Relaxed point defects in PdMo13S26 (R3)

Each is one defect in a periodic cell, named by the atoms that it adds and removes. Nearby atoms may have rearranged, and its site needn't be the most stable one. Unless it was free, the lattice is the bulk crystal's, which may come from another functional.

One S vacancy (Mo26Pd2S51), relaxed in HSE06+D3(BJ):
79
Lattice="5.6309 9.7529 0 5.6309 -9.7529 0 0 13.0039 -12.5196" pbc="T T T"
Mo 5.631 3.251 -12.468
Mo 4.768 6.253 -12.421
Mo 6.946 8.489 -12.38
Mo 3.879 9.246 -12.38
Mo 9.094 10.755 -12.421
Mo 6.068 11.523 -12.38
Mo 3.031 12.25 -12.421
Mo 8.233 13.754 -12.429
Mo 5.194 14.506 -12.429
Mo 2.164 15.252 -12.429
Mo 7.364 16.752 -12.429
Mo 4.334 17.507 -12.429
Mo 6.495 19.759 -12.429
S 4.351 4.482 -10.886
S 6.499 6.729 -10.859
S 3.455 7.479 -10.857
S 8.688 9.006 -10.857
S 2.578 10.513 -10.859
S 10.836 11.28 -10.886
S 7.815 12.017 -10.859
S 4.749 12.774 -10.857
S 1.706 13.497 -10.886
S 6.93 15.002 -10.882
S 3.896 15.757 -10.882
S 6.067 18.006 -10.882
S 5.631 9.753 -10.839
Pd 5.631 3.251 -8.434
S 6.479 0.295 -7.953
S 2.647 3.995 -7.953
S 7.767 5.464 -7.953
S 4.778 6.205 -7.955
S 6.932 8.501 -7.972
S 3.896 9.252 -7.972
S 9.13 10.788 -7.955
S 6.065 11.506 -7.972
S 2.985 12.266 -7.955
S 1.705 6.993 -7.91
S 9.984 7.733 -7.91
S 5.203 14.533 -7.91
Mo 4.766 -0.218 -6.405
Mo 6.913 2.013 -6.395
Mo 3.918 2.759 -6.395
Mo 9.067 4.237 -6.405
Mo 6.061 4.98 -6.395
Mo 3.059 5.734 -6.405
Mo 8.204 7.243 -6.416
Mo 5.197 7.999 -6.421
Mo 2.171 8.779 -6.416
Mo 7.367 10.254 -6.421
Mo 4.329 11.006 -6.421
Mo 6.517 13.236 -6.416
Mo 5.631 16.255 -6.327
S 5.631 3.251 -4.86
S 6.915 8.506 -4.867
S 3.909 9.265 -4.867
S 6.069 11.489 -4.867
S 4.228 -1.907 -4.831
S 6.503 0.268 -4.844
S 3.457 1.027 -4.849
S 8.643 2.48 -4.849
S 2.612 3.988 -4.844
S 10.799 4.615 -4.831
S 7.778 5.497 -4.844
S 4.792 6.245 -4.849
S 1.865 7.045 -4.831
Pd 5.631 -3.251 -3.555
S 1.749 0.498 -1.477
S 9.956 1.266 -1.477
S 6.929 1.999 -1.466
S 3.897 2.753 -1.466
S 6.066 5.002 -1.466
S 5.188 7.989 -1.477
S 6.502 -6.236 -1.447
S 2.61 -2.513 -1.447
S 7.781 -1.004 -1.447
S 4.774 -0.261 -1.446
S 9.101 4.266 -1.446
S 3.017 5.749 -1.446
S 5.631 -3.251 -1.346
